Relaxed surfaces of NbC (P63/mmc)

Miller indices refer to the conventional cell with roughly a = 3.1 Å, c = 16.1 Å. A slab's termination, or an adsorbate's site, needn't be the most stable one. Unless it was free, the lattice is the bulk crystal's, which may come from another functional.

A (10-10) slab (24 C and 24 Nb atoms), relaxed in r2SCAN:
48
Lattice="3.164 0 0 0 15.8277 0 0 0 28.4806" pbc="T T F"
C 0 11.871 7.772
Nb 1.582 10.488 8.457
Nb 1.582 13.253 8.457
C 0 9.142 9.2
C 0 14.599 9.2
C 1.582 11.871 10.155
Nb 1.582 8.008 10.255
Nb 1.582 15.733 10.255
C 0 1.32 11.025
C 0 6.594 11.025
Nb 0 10.453 11.1
Nb 0 13.288 11.1
Nb 1.582 2.44 12.004
Nb 1.582 5.474 12.004
C 1.582 9.2 11.961
C 1.582 14.542 11.961
C 0 3.957 12.744
Nb 0 7.963 12.915
C 0 11.871 12.895
Nb 0 15.779 12.915
C 1.582 1.323 13.729
C 1.582 6.591 13.729
Nb 1.582 10.449 13.761
Nb 1.582 13.293 13.761
Nb 0 2.535 14.72
Nb 0 5.379 14.72
C 0 9.236 14.751
C 0 14.505 14.751
Nb 1.582 0.049 15.565
C 1.582 3.957 15.586
Nb 1.582 7.865 15.565
C 1.582 11.871 15.737
C 0 1.286 16.52
C 0 6.628 16.52
Nb 0 10.354 16.476
Nb 0 13.388 16.476
Nb 1.582 2.539 17.38
Nb 1.582 5.375 17.38
C 1.582 9.234 17.456
C 1.582 14.508 17.456
Nb 0 0.094 18.226
Nb 0 7.819 18.226
C 0 3.957 18.325
C 1.582 1.229 19.281
C 1.582 6.685 19.281
Nb 0 2.574 20.023
Nb 0 5.339 20.023
C 1.582 3.957 20.708

A (10-11) slab (24 C and 24 Nb atoms), relaxed in r2SCAN with the first 24 atoms held:
48
Lattice="3.164 0 0 1.582 16.0631 0 0 0 28.4877" pbc="T T F"
C 3.164 10.762 11.648
C 1.582 5.42 11.65
Nb 3.164 1.254 11.856
Nb 3.164 4.051 12.34
Nb 1.582 9.208 12.306
Nb 3.164 14.661 12.323
Nb 1.582 12.004 12.79
C 1.582 2.497 12.998
C 3.164 7.838 12.996
C 1.582 15.792 13.446
Nb 1.582 6.396 13.673
C 3.164 13.062 13.9
C 1.582 10.294 14.348
C 3.164 4.953 14.35
Nb 1.582 0.787 14.556
Nb 1.582 3.583 15.04
Nb 3.164 8.741 15.006
Nb 1.582 14.193 15.023
Nb 3.164 11.537 15.49
C 3.164 2.029 15.698
C 1.582 7.371 15.696
C 3.164 15.325 16.146
Nb 3.164 5.928 16.373
C 1.582 12.595 16.6
Nb 1.582 12.782 7.723
C 3.164 13.967 8.472
C 1.582 11.274 9.025
Nb 1.582 15.051 9.736
Nb 3.164 9.683 9.755
C 1.582 8.276 10.213
Nb 3.164 12.464 10.221
C 1.582 0.259 10.689
Nb 3.164 6.934 11.097
C 1.582 13.586 11.227
C 3.164 9.639 16.928
C 1.582 4.527 17.064
Nb 3.164 0.334 17.211
Nb 1.582 8.302 17.573
Nb 3.164 13.828 17.622
Nb 3.164 3.149 17.698
C 1.582 1.577 18.379
C 3.164 6.948 18.4
C 1.582 14.785 18.855
Nb 1.582 5.433 18.954
C 3.164 4.12 19.784
Nb 3.164 15.989 19.815
Nb 1.582 2.65 20.292
C 3.164 1.181 20.726

A (20-21) slab (48 C and 48 Nb atoms), relaxed in r2SCAN with the first 54 atoms held:
96
Lattice="3.164 0 0 1.582 31.7737 0 0 0 29.4446" pbc="T T F"
Nb 1.582 20.731 11.712
C 1.582 0.75 11.816
C 3.164 11.354 11.817
C 1.582 24.56 12.044
Nb 3.164 15.296 12.159
C 1.582 6.032 12.274
C 3.164 19.238 12.5
C 1.582 29.842 12.501
Nb 1.582 9.861 12.605
Nb 3.164 1.898 12.833
Nb 1.582 12.689 12.85
Nb 3.164 23.18 12.841
Nb 3.164 4.726 13.077
C 1.582 16.519 13.181
C 3.164 27.123 13.182
C 3.164 8.555 13.409
Nb 3.164 31.065 13.524
C 1.582 21.8 13.639
C 1.582 3.233 13.865
C 3.164 13.837 13.866
Nb 1.582 25.63 13.97
Nb 1.582 7.175 14.206
Nb 3.164 17.667 14.198
Nb 1.582 28.458 14.215
Nb 3.164 20.494 14.442
C 3.164 0.514 14.546
C 1.582 11.118 14.547
C 3.164 24.324 14.774
Nb 1.582 15.06 14.889
C 3.164 5.795 15.003
C 1.582 19.002 15.23
C 3.164 29.606 15.231
Nb 3.164 9.625 15.335
Nb 1.582 1.662 15.562
Nb 3.164 12.453 15.58
Nb 1.582 22.944 15.571
Nb 1.582 4.489 15.807
C 3.164 16.282 15.911
C 1.582 26.886 15.912
C 1.582 8.319 16.139
Nb 1.582 30.828 16.254
C 3.164 21.564 16.368
C 3.164 2.997 16.595
C 1.582 13.601 16.596
Nb 3.164 25.394 16.7
Nb 3.164 6.939 16.936
Nb 1.582 17.431 16.927
Nb 3.164 28.221 16.945
Nb 1.582 20.258 17.172
C 1.582 0.277 17.276
C 3.164 10.881 17.277
C 1.582 24.088 17.504
Nb 3.164 14.823 17.619
C 1.582 5.559 17.733
Nb 1.582 13.016 7.729
C 3.164 27.548 8.093
C 3.164 14.261 8.367
Nb 1.582 26.113 8.654
Nb 1.582 28.868 8.886
C 1.582 11.628 9.161
C 3.164 24.701 9.288
Nb 1.582 15.439 9.539
C 3.164 30.15 9.754
Nb 3.164 10.112 10.019
Nb 3.164 12.915 10.245
Nb 1.582 23.477 10.234
C 3.164 16.778 10.391
C 1.582 27.349 10.464
C 1.582 8.753 10.6
C 3.164 21.969 10.872
Nb 1.582 31.196 10.898
C 1.582 14.123 11.154
Nb 3.164 25.851 11.282
Nb 1.582 17.809 11.494
Nb 3.164 28.687 11.527
Nb 3.164 7.495 11.6
Nb 1.582 9.454 17.943
C 3.164 18.761 17.97
C 1.582 29.313 17.984
Nb 3.164 1.425 18.245
Nb 3.164 22.626 18.186
Nb 3.164 4.272 18.496
C 1.582 15.908 18.711
C 3.164 8.156 18.846
Nb 3.164 30.682 18.878
C 1.582 21.407 19.147
C 1.582 2.766 19.307
Nb 1.582 6.665 19.534
Nb 3.164 17.227 19.542
Nb 3.164 19.994 19.784
C 1.582 31.735 20.021
C 1.582 18.551 20.331
C 3.164 5.436 20.477
Nb 1.582 1.248 20.881
Nb 1.582 4.006 21.114
C 3.164 2.58 21.672

A (10-12) slab (24 C and 24 Nb atoms), relaxed in r2SCAN:
48
Lattice="3.164 0 0 0 16.7496 0 0 0 27.6611" pbc="T T F"
Nb 1.582 11.93 7.698
C 0 12.988 8.613
C 1.582 10.263 8.773
Nb 0 8.603 9.218
C 1.582 7.144 9.445
Nb 1.582 13.858 10.005
Nb 0 5.671 10.076
Nb 0 11.258 10.139
C 1.582 4.099 10.358
Nb 0 2.649 10.981
C 0 14.97 11.102
C 0 9.329 11.235
C 1.582 12.217 11.308
C 1.582 1.182 11.364
Nb 1.582 7.758 11.688
C 0 6.267 12.055
Nb 1.582 15.923 12.257
Nb 1.582 4.803 12.567
Nb 0 13.156 12.559
Nb 1.582 10.472 12.656
C 0 3.252 12.951
Nb 1.582 1.765 13.478
C 0 0.16 13.798
C 1.582 14.164 13.751
C 1.582 8.521 13.863
C 0 11.266 13.911
Nb 0 6.915 14.184
C 1.582 5.428 14.711
Nb 0 14.958 15.005
Nb 0 3.878 15.094
Nb 1.582 12.274 15.103
Nb 0 9.508 15.404
C 1.582 2.413 15.606
Nb 0 0.923 15.973
C 0 7.499 16.298
C 0 13.213 16.353
C 1.582 16.102 16.426
C 1.582 10.46 16.559
Nb 1.582 6.031 16.68
C 0 4.582 17.303
Nb 1.582 14.173 17.522
Nb 1.582 3.01 17.586
Nb 0 11.572 17.656
C 0 1.537 18.216
Nb 1.582 0.077 18.443
C 0 15.168 18.888
C 1.582 12.442 19.048
Nb 0 13.5 19.963
